Relaxed crystal structures

Mg15ZnB144N16 (R3m), relaxed in r2SCAN:
{"group": "R3m", "cell": {"a": 10.953, "c": 39.97}, "sites": [["Mg", "3a", 0, 0, 0], ["Mg", "3a", 0, 0, 0.1959], ["Mg", "3a", 0, 0, 0.5001], ["Mg", "9b", 0.1674, 0.8326, 0.0291], ["Mg", "9b", 0.1667, 0.8333, 0.5291], ["Mg", "9b", 0.1668, 0.8332, 0.8332], ["Mg", "9b", 0.1683, 0.8317, 0.3333], ["Zn", "3a", 0, 0, 0.6953], ["B", "9b", 0.053, 0.947, 0.3659], ["B", "9b", 0.053, 0.947, 0.8659], ["B", "9b", 0.0539, 0.9461, 0.1316], ["B", "9b", 0.0538, 0.9462, 0.6314], ["B", "9b", 0.0781, 0.9219, 0.4393], ["B", "9b", 0.0781, 0.9219, 0.9393], ["B", "9b", 0.0886, 0.9114, 0.0897], ["B", "9b", 0.0886, 0.9114, 0.5897], ["B", "9b", 0.1124, 0.8876, 0.3974], ["B", "9b", 0.1124, 0.8876, 0.6635], ["B", "9b", 0.1128, 0.8872, 0.8974], ["B", "9b", 0.1136, 0.8864, 0.1631], ["B", "9b", 0.2194, 0.7806, 0.6993], ["B", "9b", 0.2196, 0.7804, 0.1992], ["B", "9b", 0.221, 0.779, 0.4648], ["B", "9b", 0.2206, 0.7794, 0.965], ["B", "9b", 0.2447, 0.7553, 0.2725], ["B", "9b", 0.2448, 0.7552, 0.7724], ["B", "9b", 0.2549, 0.7451, 0.4227], ["B", "9b", 0.2552, 0.7448, 0.9232], ["B", "9b", 0.2794, 0.7206, 0.2306], ["B", "9b", 0.2795, 0.7205, 0.7306], ["B", "9b", 0.2804, 0.7196, 0.4964], ["B", "9b", 0.2804, 0.7196, 0.9964], ["B", "18c", 0.0104, 0.2552, 0.2726], ["B", "18c", 0.0105, 0.2552, 0.7724], ["B", "18c", 0.0534, 0.4459, 0.1316], ["B", "18c", 0.0528, 0.4466, 0.3661], ["B", "18c", 0.0531, 0.4471, 0.8659], ["B", "18c", 0.0538, 0.4459, 0.6317], ["B", "18c", 0.0886, 0.4115, 0.5898], ["B", "18c", 0.0888, 0.4116, 0.0899], ["B", "18c", 0.1122, 0.3862, 0.3974], ["B", "18c", 0.1129, 0.3848, 0.6631], ["B", "18c", 0.1134, 0.386, 0.1631], ["B", "18c", 0.1128, 0.3872, 0.8974], ["N", "3a", 0, 0, 0.2481], ["N", "3a", 0, 0, 0.4479], ["N", "3a", 0, 0, 0.7466], ["N", "3a", 0, 0, 0.9478], ["N", "9b", 0.1667, 0.8333, 0.0814], ["N", "9b", 0.1667, 0.8333, 0.281], ["N", "9b", 0.1667, 0.8333, 0.5813], ["N", "9b", 0.1667, 0.8333, 0.7809]]}

Mg15SnB144N16 (R3m), relaxed in r2SCAN:
{"group": "R3m", "cell": {"a": 10.969, "c": 40.095}, "sites": [["Mg", "3a", 0, 0, 0], ["Mg", "3a", 0, 0, 0.1969], ["Mg", "3a", 0, 0, 0.5007], ["Mg", "9b", 0.1656, 0.8344, 0.0304], ["Mg", "9b", 0.1664, 0.8336, 0.5302], ["Mg", "9b", 0.167, 0.833, 0.3339], ["Mg", "9b", 0.1671, 0.8329, 0.8346], ["Sn", "3a", 0, 0, 0.699], ["B", "9b", 0.0531, 0.9469, 0.367], ["B", "9b", 0.0529, 0.9471, 0.867], ["B", "9b", 0.0538, 0.9462, 0.1329], ["B", "9b", 0.0546, 0.9454, 0.6321], ["B", "9b", 0.0781, 0.9219, 0.4402], ["B", "9b", 0.0781, 0.9219, 0.9398], ["B", "9b", 0.0885, 0.9115, 0.5905], ["B", "9b", 0.0886, 0.9114, 0.0912], ["B", "9b", 0.1133, 0.8867, 0.3984], ["B", "9b", 0.113, 0.887, 0.8983], ["B", "9b", 0.1137, 0.8863, 0.1642], ["B", "9b", 0.1162, 0.8838, 0.6635], ["B", "9b", 0.2194, 0.7806, 0.4667], ["B", "9b", 0.2196, 0.7804, 0.2002], ["B", "9b", 0.2205, 0.7795, 0.9659], ["B", "9b", 0.2223, 0.7777, 0.7], ["B", "9b", 0.2448, 0.7552, 0.2733], ["B", "9b", 0.2448, 0.7552, 0.7739], ["B", "9b", 0.2544, 0.7456, 0.4258], ["B", "9b", 0.2552, 0.7448, 0.9241], ["B", "9b", 0.2796, 0.7204, 0.2314], ["B", "9b", 0.2803, 0.7197, 0.4976], ["B", "9b", 0.2797, 0.7203, 0.7322], ["B", "9b", 0.2803, 0.7197, 0.9975], ["B", "18c", 0.0105, 0.2553, 0.2734], ["B", "18c", 0.0104, 0.256, 0.774], ["B", "18c", 0.0479, 0.4453, 0.367], ["B", "18c", 0.0529, 0.4471, 0.8669], ["B", "18c", 0.0542, 0.4466, 0.6323], ["B", "18c", 0.0552, 0.4467, 0.1328], ["B", "18c", 0.0884, 0.4113, 0.5906], ["B", "18c", 0.0885, 0.4113, 0.091], ["B", "18c", 0.1129, 0.3874, 0.8983], ["B", "18c", 0.1127, 0.3884, 0.3986], ["B", "18c", 0.1141, 0.3864, 0.1642], ["B", "18c", 0.1155, 0.3902, 0.664], ["N", "3a", 0, 0, 0.2491], ["N", "3a", 0, 0, 0.4485], ["N", "3a", 0, 0, 0.754], ["N", "3a", 0, 0, 0.948], ["N", "9b", 0.1667, 0.8333, 0.0826], ["N", "9b", 0.1667, 0.8333, 0.2818], ["N", "9b", 0.1667, 0.8333, 0.5822], ["N", "9b", 0.1667, 0.8333, 0.7824]]}

Mg15HgB144N16 (R3m), relaxed in r2SCAN:
{"group": "R3m", "cell": {"a": 10.963, "c": 40.047}, "sites": [["Mg", "3a", 0, 0, 0], ["Mg", "3a", 0, 0, 0.1964], ["Mg", "3a", 0, 0, 0.5005], ["Mg", "9b", 0.1665, 0.8335, 0.0298], ["Mg", "9b", 0.1671, 0.8329, 0.3337], ["Mg", "9b", 0.1668, 0.8332, 0.5295], ["Mg", "9b", 0.167, 0.833, 0.8338], ["Hg", "3a", 0, 0, 0.6945], ["B", "9b", 0.053, 0.947, 0.3665], ["B", "9b", 0.053, 0.947, 0.8664], ["B", "9b", 0.0538, 0.9462, 0.1322], ["B", "9b", 0.0545, 0.9455, 0.6313], ["B", "9b", 0.078, 0.922, 0.4399], ["B", "9b", 0.0781, 0.9219, 0.9395], ["B", "9b", 0.0886, 0.9114, 0.0904], ["B", "9b", 0.0886, 0.9114, 0.5898], ["B", "9b", 0.1125, 0.8875, 0.3981], ["B", "9b", 0.1129, 0.8871, 0.8978], ["B", "9b", 0.1136, 0.8864, 0.1636], ["B", "9b", 0.1146, 0.8854, 0.6631], ["B", "9b", 0.2195, 0.7805, 0.1996], ["B", "9b", 0.2203, 0.7797, 0.4656], ["B", "9b", 0.2206, 0.7794, 0.6996], ["B", "9b", 0.2205, 0.7795, 0.9654], ["B", "9b", 0.2447, 0.7553, 0.2727], ["B", "9b", 0.2448, 0.7552, 0.7731], ["B", "9b", 0.2545, 0.7455, 0.4241], ["B", "9b", 0.2552, 0.7448, 0.9236], ["B", "9b", 0.2795, 0.7205, 0.2308], ["B", "9b", 0.2804, 0.7196, 0.497], ["B", "9b", 0.2796, 0.7204, 0.7313], ["B", "9b", 0.2803, 0.7197, 0.997], ["B", "18c", 0.0104, 0.2553, 0.273], ["B", "18c", 0.0104, 0.2556, 0.7732], ["B", "18c", 0.0504, 0.4454, 0.3665], ["B", "18c", 0.0532, 0.4472, 0.8664], ["B", "18c", 0.0541, 0.4462, 0.1323], ["B", "18c", 0.054, 0.4463, 0.632], ["B", "18c", 0.0885, 0.4114, 0.5902], ["B", "18c", 0.0889, 0.4117, 0.0905], ["B", "18c", 0.1119, 0.3864, 0.398], ["B", "18c", 0.1129, 0.3873, 0.8979], ["B", "18c", 0.1136, 0.386, 0.1636], ["B", "18c", 0.1139, 0.3873, 0.6636], ["N", "3a", 0, 0, 0.2486], ["N", "3a", 0, 0, 0.4484], ["N", "3a", 0, 0, 0.7501], ["N", "3a", 0, 0, 0.9479], ["N", "9b", 0.1667, 0.8333, 0.082], ["N", "9b", 0.1667, 0.8333, 0.2813], ["N", "9b", 0.1668, 0.8332, 0.5816], ["N", "9b", 0.1667, 0.8333, 0.7816]]}

Mg16B144AsN15 (R3m), no spin, relaxed in r2SCAN:
{"group": "R3m", "cell": {"a": 11.023, "c": 39.996}, "sites": [["Mg", "3a", 0, 0, 0], ["Mg", "3a", 0, 0, 0.1964], ["Mg", "3a", 0, 0, 0.5015], ["Mg", "9b", 0.1657, 0.8343, 0.03], ["Mg", "9b", 0.1675, 0.8325, 0.5293], ["Mg", "9b", 0.1672, 0.8328, 0.8336], ["Mg", "9b", 0.1642, 0.8358, 0.3341], ["Mg", "3a", 0, 0, 0.6829], ["B", "9b", 0.0521, 0.9479, 0.3663], ["B", "9b", 0.0528, 0.9472, 0.8661], ["B", "9b", 0.0538, 0.9462, 0.1324], ["B", "9b", 0.0548, 0.9452, 0.6313], ["B", "9b", 0.0769, 0.9231, 0.4405], ["B", "9b", 0.078, 0.922, 0.9394], ["B", "9b", 0.0885, 0.9115, 0.0906], ["B", "9b", 0.0887, 0.9113, 0.5899], ["B", "9b", 0.1093, 0.8907, 0.3983], ["B", "9b", 0.1158, 0.8842, 0.6633], ["B", "9b", 0.1129, 0.8871, 0.8976], ["B", "9b", 0.1139, 0.8861, 0.1638], ["B", "9b", 0.2203, 0.7797, 0.6997], ["B", "9b", 0.2191, 0.7809, 0.2001], ["B", "9b", 0.2178, 0.7822, 0.466], ["B", "9b", 0.2202, 0.7798, 0.9655], ["B", "9b", 0.2445, 0.7555, 0.2727], ["B", "9b", 0.2448, 0.7552, 0.7732], ["B", "9b", 0.2421, 0.7579, 0.4245], ["B", "9b", 0.2552, 0.7448, 0.9237], ["B", "9b", 0.2795, 0.7205, 0.2311], ["B", "9b", 0.2797, 0.7203, 0.7313], ["B", "9b", 0.2804, 0.7196, 0.4964], ["B", "9b", 0.2803, 0.7197, 0.9968], ["B", "18c", 0.0102, 0.2552, 0.273], ["B", "18c", 0.0088, 0.2592, 0.7733], ["B", "18c", 0.0573, 0.4476, 0.1328], ["B", "18c", 0.051, 0.4454, 0.3664], ["B", "18c", 0.0533, 0.4475, 0.8666], ["B", "18c", 0.0543, 0.4468, 0.632], ["B", "18c", 0.0886, 0.4116, 0.5901], ["B", "18c", 0.0924, 0.4131, 0.0907], ["B", "18c", 0.107, 0.3773, 0.3978], ["B", "18c", 0.1153, 0.3887, 0.6635], ["B", "18c", 0.1147, 0.3865, 0.1641], ["B", "18c", 0.1131, 0.3872, 0.8979], ["N", "3a", 0, 0, 0.2487], ["N", "3a", 0, 0, 0.4495], ["As", "3a", 0, 0, 0.7412], ["N", "3a", 0, 0, 0.9477], ["N", "9b", 0.1666, 0.8334, 0.0823], ["N", "9b", 0.1667, 0.8333, 0.2815], ["N", "9b", 0.1667, 0.8333, 0.5817], ["N", "9b", 0.1665, 0.8335, 0.7812]]}

Mg15PbB144N16 (R3m), relaxed in r2SCAN:
{"group": "R3m", "cell": {"a": 10.974, "c": 40.119}, "sites": [["Mg", "3a", 0, 0, 0], ["Mg", "3a", 0, 0, 0.1971], ["Mg", "3a", 0, 0, 0.5008], ["Mg", "9b", 0.1652, 0.8348, 0.0307], ["Mg", "9b", 0.1654, 0.8346, 0.3339], ["Mg", "9b", 0.1665, 0.8335, 0.5303], ["Mg", "9b", 0.1669, 0.8331, 0.8348], ["Pb", "3a", 0, 0, 0.6985], ["B", "9b", 0.0531, 0.9469, 0.3672], ["B", "9b", 0.0529, 0.9471, 0.8672], ["B", "9b", 0.0538, 0.9462, 0.1331], ["B", "9b", 0.0549, 0.9451, 0.6321], ["B", "9b", 0.078, 0.922, 0.4404], ["B", "9b", 0.0781, 0.9219, 0.9399], ["B", "9b", 0.0885, 0.9115, 0.5906], ["B", "9b", 0.0886, 0.9114, 0.0914], ["B", "9b", 0.1134, 0.8866, 0.3987], ["B", "9b", 0.113, 0.887, 0.8984], ["B", "9b", 0.1137, 0.8863, 0.1644], ["B", "9b", 0.1174, 0.8826, 0.6633], ["B", "9b", 0.219, 0.781, 0.467], ["B", "9b", 0.2196, 0.7804, 0.2004], ["B", "9b", 0.2205, 0.7795, 0.966], ["B", "9b", 0.2225, 0.7775, 0.7002], ["B", "9b", 0.2448, 0.7552, 0.2734], ["B", "9b", 0.2448, 0.7552, 0.7741], ["B", "9b", 0.2547, 0.7453, 0.4264], ["B", "9b", 0.2552, 0.7448, 0.9243], ["B", "9b", 0.2796, 0.7204, 0.2315], ["B", "9b", 0.2803, 0.7197, 0.4978], ["B", "9b", 0.2797, 0.7203, 0.7324], ["B", "9b", 0.2803, 0.7197, 0.9977], ["B", "18c", 0.0105, 0.2553, 0.2735], ["B", "18c", 0.0103, 0.256, 0.7743], ["B", "18c", 0.0474, 0.4449, 0.367], ["B", "18c", 0.0529, 0.4471, 0.8671], ["B", "18c", 0.0543, 0.4469, 0.6324], ["B", "18c", 0.0556, 0.4469, 0.133], ["B", "18c", 0.0884, 0.4113, 0.0912], ["B", "18c", 0.0884, 0.4113, 0.5907], ["B", "18c", 0.1129, 0.3874, 0.8985], ["B", "18c", 0.1127, 0.3886, 0.3988], ["B", "18c", 0.1142, 0.3864, 0.1644], ["B", "18c", 0.116, 0.3914, 0.6641], ["N", "3a", 0, 0, 0.2492], ["N", "3a", 0, 0, 0.4486], ["N", "3a", 0, 0, 0.756], ["N", "3a", 0, 0, 0.9481], ["N", "9b", 0.1667, 0.8333, 0.0828], ["N", "9b", 0.1667, 0.8333, 0.2819], ["N", "9b", 0.1667, 0.8333, 0.5823], ["N", "9b", 0.1667, 0.8333, 0.7827]]}

Mg15BeB144N16 (R3m), relaxed in r2SCAN:
{"group": "R3m", "cell": {"a": 10.947, "c": 39.964}, "sites": [["Mg", "3a", 0, 0, 0], ["Mg", "3a", 0, 0, 0.1957], ["Mg", "3a", 0, 0, 0.5], ["Mg", "9b", 0.1665, 0.8335, 0.5291], ["Mg", "9b", 0.1669, 0.8331, 0.833], ["Mg", "9b", 0.1682, 0.8318, 0.0286], ["Mg", "9b", 0.1709, 0.8291, 0.3329], ["Be", "3a", 0, 0, 0.7028], ["B", "9b", 0.0531, 0.9469, 0.3655], ["B", "9b", 0.053, 0.947, 0.8657], ["B", "9b", 0.0539, 0.9461, 0.1313], ["B", "9b", 0.0536, 0.9464, 0.6312], ["B", "9b", 0.0781, 0.9219, 0.4391], ["B", "9b", 0.0781, 0.9219, 0.9392], ["B", "9b", 0.0886, 0.9114, 0.0894], ["B", "9b", 0.0885, 0.9115, 0.5895], ["B", "9b", 0.1111, 0.8889, 0.6634], ["B", "9b", 0.1123, 0.8877, 0.3972], ["B", "9b", 0.1127, 0.8873, 0.8973], ["B", "9b", 0.1135, 0.8865, 0.1628], ["B", "9b", 0.2188, 0.7812, 0.6991], ["B", "9b", 0.2195, 0.7805, 0.1989], ["B", "9b", 0.2213, 0.7787, 0.4645], ["B", "9b", 0.2206, 0.7794, 0.9648], ["B", "9b", 0.2448, 0.7552, 0.2722], ["B", "9b", 0.2448, 0.7552, 0.7722], ["B", "9b", 0.2545, 0.7455, 0.4223], ["B", "9b", 0.2552, 0.7448, 0.923], ["B", "9b", 0.2795, 0.7205, 0.2303], ["B", "9b", 0.2794, 0.7206, 0.7303], ["B", "9b", 0.2804, 0.7196, 0.4962], ["B", "9b", 0.2804, 0.7196, 0.9961], ["B", "18c", 0.0105, 0.2552, 0.2724], ["B", "18c", 0.0107, 0.2553, 0.7722], ["B", "18c", 0.0532, 0.4458, 0.1314], ["B", "18c", 0.0532, 0.4471, 0.8657], ["B", "18c", 0.0536, 0.4456, 0.6316], ["B", "18c", 0.0543, 0.4474, 0.366], ["B", "18c", 0.0889, 0.4117, 0.0896], ["B", "18c", 0.0886, 0.4115, 0.5897], ["B", "18c", 0.1123, 0.3835, 0.663], ["B", "18c", 0.1122, 0.3859, 0.3972], ["B", "18c", 0.1133, 0.3859, 0.1628], ["B", "18c", 0.1127, 0.3871, 0.8972], ["N", "3a", 0, 0, 0.2478], ["N", "3a", 0, 0, 0.4477], ["N", "3a", 0, 0, 0.7447], ["N", "3a", 0, 0, 0.9477], ["N", "9b", 0.1667, 0.8333, 0.0811], ["N", "9b", 0.1667, 0.8333, 0.2807], ["N", "9b", 0.1668, 0.8332, 0.5812], ["N", "9b", 0.1667, 0.8333, 0.7806]]}

SrMg15B144N16 (R3m), relaxed in r2SCAN:
{"group": "R3m", "cell": {"a": 10.969, "c": 40.095}, "sites": [["Sr", "3a", 0, 0, 0], ["Mg", "3a", 0, 0, 0.1985], ["Mg", "3a", 0, 0, 0.502], ["Mg", "3a", 0, 0, 0.6988], ["Mg", "9b", 0.1666, 0.8334, 0.5309], ["Mg", "9b", 0.1669, 0.8331, 0.8354], ["Mg", "9b", 0.1683, 0.8317, 0.335], ["Mg", "9b", 0.1688, 0.8312, 0.0318], ["B", "9b", 0.0531, 0.9469, 0.368], ["B", "9b", 0.0531, 0.9469, 0.8678], ["B", "9b", 0.0538, 0.9462, 0.1339], ["B", "9b", 0.0537, 0.9463, 0.6333], ["B", "9b", 0.0781, 0.9219, 0.4414], ["B", "9b", 0.078, 0.922, 0.9392], ["B", "9b", 0.0885, 0.9115, 0.0922], ["B", "9b", 0.0886, 0.9114, 0.5916], ["B", "9b", 0.1114, 0.8886, 0.6655], ["B", "9b", 0.1128, 0.8872, 0.3997], ["B", "9b", 0.1136, 0.8864, 0.1652], ["B", "9b", 0.1145, 0.8855, 0.8987], ["B", "9b", 0.2158, 0.7842, 0.7024], ["B", "9b", 0.2195, 0.7805, 0.2013], ["B", "9b", 0.2204, 0.7796, 0.4673], ["B", "9b", 0.2196, 0.7804, 0.9671], ["B", "9b", 0.2448, 0.7552, 0.2744], ["B", "9b", 0.2449, 0.7551, 0.7749], ["B", "9b", 0.2552, 0.7448, 0.4257], ["B", "9b", 0.2552, 0.7448, 0.9255], ["B", "9b", 0.2795, 0.7205, 0.2326], ["B", "9b", 0.2788, 0.7212, 0.7331], ["B", "9b", 0.2805, 0.7195, 0.4985], ["B", "9b", 0.2803, 0.7197, 0.9985], ["B", "18c", 0.0105, 0.2554, 0.7749], ["B", "18c", 0.0104, 0.2556, 0.2746], ["B", "18c", 0.0534, 0.4477, 0.868], ["B", "18c", 0.0541, 0.4462, 0.1339], ["B", "18c", 0.0564, 0.4468, 0.6337], ["B", "18c", 0.058, 0.2751, 0.7016], ["B", "18c", 0.0885, 0.4113, 0.0922], ["B", "18c", 0.0876, 0.4107, 0.5914], ["B", "18c", 0.1124, 0.3821, 0.6656], ["B", "18c", 0.1137, 0.3861, 0.1653], ["B", "18c", 0.1136, 0.3876, 0.3999], ["B", "18c", 0.1136, 0.389, 0.8994], ["N", "3a", 0, 0, 0.2508], ["N", "3a", 0, 0, 0.4498], ["N", "3a", 0, 0, 0.7509], ["N", "3a", 0, 0, 0.9421], ["N", "9b", 0.1666, 0.8334, 0.0838], ["N", "9b", 0.1667, 0.8333, 0.283], ["N", "9b", 0.1666, 0.8334, 0.583], ["N", "9b", 0.1667, 0.8333, 0.7833]]}

Mg16B144PN15 (R3m), relaxed in r2SCAN:
{"group": "R3m", "cell": {"a": 11.011, "c": 39.982}, "sites": [["Mg", "3a", 0, 0, 0], ["Mg", "3a", 0, 0, 0.1833], ["Mg", "3a", 0, 0, 0.4883], ["Mg", "3a", 0, 0, 0.6845], ["Mg", "9b", 0.1662, 0.8338, 0.5177], ["Mg", "9b", 0.166, 0.834, 0.822], ["Mg", "9b", 0.1676, 0.8324, 0.3214], ["Mg", "9b", 0.1688, 0.8312, 0.0172], ["B", "9b", 0.053, 0.947, 0.3544], ["B", "9b", 0.0529, 0.9471, 0.8548], ["B", "9b", 0.0538, 0.9462, 0.1202], ["B", "9b", 0.0537, 0.9463, 0.62], ["B", "9b", 0.0782, 0.9218, 0.4276], ["B", "9b", 0.0888, 0.9112, 0.0784], ["B", "9b", 0.0885, 0.9115, 0.5781], ["B", "9b", 0.089, 0.911, 0.927], ["B", "9b", 0.1131, 0.8869, 0.3858], ["B", "9b", 0.1131, 0.8869, 0.6516], ["B", "9b", 0.1142, 0.8858, 0.1512], ["B", "9b", 0.1151, 0.8849, 0.8854], ["B", "9b", 0.2178, 0.7822, 0.6879], ["B", "9b", 0.2195, 0.7805, 0.1875], ["B", "9b", 0.2205, 0.7795, 0.4536], ["B", "9b", 0.2234, 0.7766, 0.9531], ["B", "9b", 0.2448, 0.7552, 0.2608], ["B", "9b", 0.2446, 0.7554, 0.7612], ["B", "9b", 0.2553, 0.7447, 0.4118], ["B", "9b", 0.2562, 0.7438, 0.911], ["B", "9b", 0.2787, 0.7213, 0.7197], ["B", "9b", 0.2795, 0.7205, 0.2189], ["B", "9b", 0.2805, 0.7195, 0.4852], ["B", "9b", 0.2811, 0.7189, 0.9849], ["B", "18c", 0.0104, 0.2551, 0.7611], ["B", "18c", 0.0122, 0.2539, 0.2606], ["B", "18c", 0.0456, 0.4413, 0.6202], ["B", "18c", 0.0532, 0.4478, 0.8539], ["B", "18c", 0.0539, 0.4464, 0.1201], ["B", "18c", 0.0551, 0.4484, 0.3544], ["B", "18c", 0.0839, 0.4082, 0.5781], ["B", "18c", 0.0884, 0.4114, 0.0782], ["B", "18c", 0.1124, 0.3847, 0.6515], ["B", "18c", 0.1133, 0.3876, 0.3859], ["B", "18c", 0.114, 0.3866, 0.1513], ["B", "18c", 0.114, 0.39, 0.8853], ["P", "3a", 0, 0, 0.9421], ["N", "3a", 0, 0, 0.2353], ["N", "3a", 0, 0, 0.4359], ["N", "3a", 0, 0, 0.7369], ["N", "9b", 0.1667, 0.8333, 0.0698], ["N", "9b", 0.1667, 0.8333, 0.2691], ["N", "9b", 0.1669, 0.8331, 0.5701], ["N", "9b", 0.1666, 0.8334, 0.7696]]}

Mg15CdB144N16 (R3m), relaxed in r2SCAN:
{"group": "R3m", "cell": {"a": 10.96, "c": 40.025}, "sites": [["Mg", "3a", 0, 0, 0], ["Mg", "3a", 0, 0, 0.1962], ["Mg", "3a", 0, 0, 0.5003], ["Mg", "9b", 0.1664, 0.8336, 0.0297], ["Mg", "9b", 0.1664, 0.8336, 0.3335], ["Mg", "9b", 0.1668, 0.8332, 0.5294], ["Mg", "9b", 0.1668, 0.8332, 0.8336], ["Cd", "3a", 0, 0, 0.6947], ["B", "9b", 0.053, 0.947, 0.3663], ["B", "9b", 0.053, 0.947, 0.8663], ["B", "9b", 0.0539, 0.9461, 0.132], ["B", "9b", 0.0543, 0.9457, 0.6314], ["B", "9b", 0.078, 0.922, 0.4397], ["B", "9b", 0.0781, 0.9219, 0.9395], ["B", "9b", 0.0886, 0.9114, 0.0903], ["B", "9b", 0.0886, 0.9114, 0.5898], ["B", "9b", 0.1127, 0.8873, 0.3979], ["B", "9b", 0.1128, 0.8872, 0.8977], ["B", "9b", 0.1136, 0.8864, 0.1635], ["B", "9b", 0.1145, 0.8855, 0.6631], ["B", "9b", 0.2195, 0.7805, 0.1995], ["B", "9b", 0.2203, 0.7797, 0.4655], ["B", "9b", 0.2202, 0.7798, 0.6996], ["B", "9b", 0.2205, 0.7795, 0.9653], ["B", "9b", 0.2447, 0.7553, 0.2726], ["B", "9b", 0.2448, 0.7552, 0.773], ["B", "9b", 0.2548, 0.7452, 0.4239], ["B", "9b", 0.2552, 0.7448, 0.9235], ["B", "9b", 0.2795, 0.7205, 0.2308], ["B", "9b", 0.2804, 0.7196, 0.4968], ["B", "9b", 0.2795, 0.7205, 0.7312], ["B", "9b", 0.2803, 0.7197, 0.9968], ["B", "18c", 0.0104, 0.2553, 0.2729], ["B", "18c", 0.0104, 0.2555, 0.773], ["B", "18c", 0.0516, 0.4461, 0.3663], ["B", "18c", 0.0531, 0.4471, 0.8663], ["B", "18c", 0.0542, 0.4463, 0.1321], ["B", "18c", 0.054, 0.4463, 0.6319], ["B", "18c", 0.0885, 0.4114, 0.5901], ["B", "18c", 0.0887, 0.4115, 0.0903], ["B", "18c", 0.1124, 0.3869, 0.3979], ["B", "18c", 0.1129, 0.3873, 0.8977], ["B", "18c", 0.1137, 0.3861, 0.1635], ["B", "18c", 0.1139, 0.3871, 0.6634], ["N", "3a", 0, 0, 0.2484], ["N", "3a", 0, 0, 0.4481], ["N", "3a", 0, 0, 0.7499], ["N", "3a", 0, 0, 0.9478], ["N", "9b", 0.1667, 0.8333, 0.0818], ["N", "9b", 0.1667, 0.8333, 0.2812], ["N", "9b", 0.1667, 0.8333, 0.5816], ["N", "9b", 0.1667, 0.8333, 0.7814]]}

CaMg15B144N16 (R3m), relaxed in r2SCAN:
{"group": "R3m", "cell": {"a": 10.963, "c": 40.038}, "sites": [["Ca", "3a", 0, 0, 0], ["Mg", "3a", 0, 0, 0.1978], ["Mg", "3a", 0, 0, 0.5015], ["Mg", "3a", 0, 0, 0.6979], ["Mg", "9b", 0.1666, 0.8334, 0.5305], ["Mg", "9b", 0.1668, 0.8332, 0.8348], ["Mg", "9b", 0.1678, 0.8322, 0.031], ["Mg", "9b", 0.1676, 0.8324, 0.3347], ["B", "9b", 0.053, 0.947, 0.3675], ["B", "9b", 0.0531, 0.9469, 0.8674], ["B", "9b", 0.0538, 0.9462, 0.1333], ["B", "9b", 0.0538, 0.9462, 0.633], ["B", "9b", 0.0781, 0.9219, 0.4409], ["B", "9b", 0.078, 0.922, 0.9395], ["B", "9b", 0.0885, 0.9115, 0.0915], ["B", "9b", 0.0886, 0.9114, 0.5912], ["B", "9b", 0.1124, 0.8876, 0.6648], ["B", "9b", 0.1128, 0.8872, 0.3991], ["B", "9b", 0.1136, 0.8864, 0.1647], ["B", "9b", 0.114, 0.886, 0.8984], ["B", "9b", 0.2173, 0.7827, 0.7015], ["B", "9b", 0.2195, 0.7805, 0.2008], ["B", "9b", 0.2205, 0.7795, 0.4667], ["B", "9b", 0.2198, 0.7802, 0.9667], ["B", "9b", 0.2448, 0.7552, 0.274], ["B", "9b", 0.2448, 0.7552, 0.7742], ["B", "9b", 0.2552, 0.7448, 0.425], ["B", "9b", 0.2552, 0.7448, 0.9249], ["B", "9b", 0.2794, 0.7206, 0.2322], ["B", "9b", 0.2791, 0.7209, 0.7324], ["B", "9b", 0.2804, 0.7196, 0.498], ["B", "9b", 0.2803, 0.7197, 0.998], ["B", "18c", 0.0105, 0.2553, 0.7743], ["B", "18c", 0.0104, 0.2556, 0.2742], ["B", "18c", 0.0533, 0.4475, 0.8675], ["B", "18c", 0.054, 0.4462, 0.1333], ["B", "18c", 0.0559, 0.4469, 0.6332], ["B", "18c", 0.0562, 0.4486, 0.3677], ["B", "18c", 0.0885, 0.4114, 0.0915], ["B", "18c", 0.088, 0.411, 0.5911], ["B", "18c", 0.1133, 0.3842, 0.665], ["B", "18c", 0.1133, 0.3874, 0.3992], ["B", "18c", 0.1133, 0.3884, 0.8989], ["B", "18c", 0.1136, 0.3861, 0.1647], ["N", "3a", 0, 0, 0.2501], ["N", "3a", 0, 0, 0.4493], ["N", "3a", 0, 0, 0.75], ["N", "3a", 0, 0, 0.9441], ["N", "9b", 0.1666, 0.8334, 0.0831], ["N", "9b", 0.1667, 0.8333, 0.2825], ["N", "9b", 0.1666, 0.8334, 0.5826], ["N", "9b", 0.1667, 0.8333, 0.7827]]}
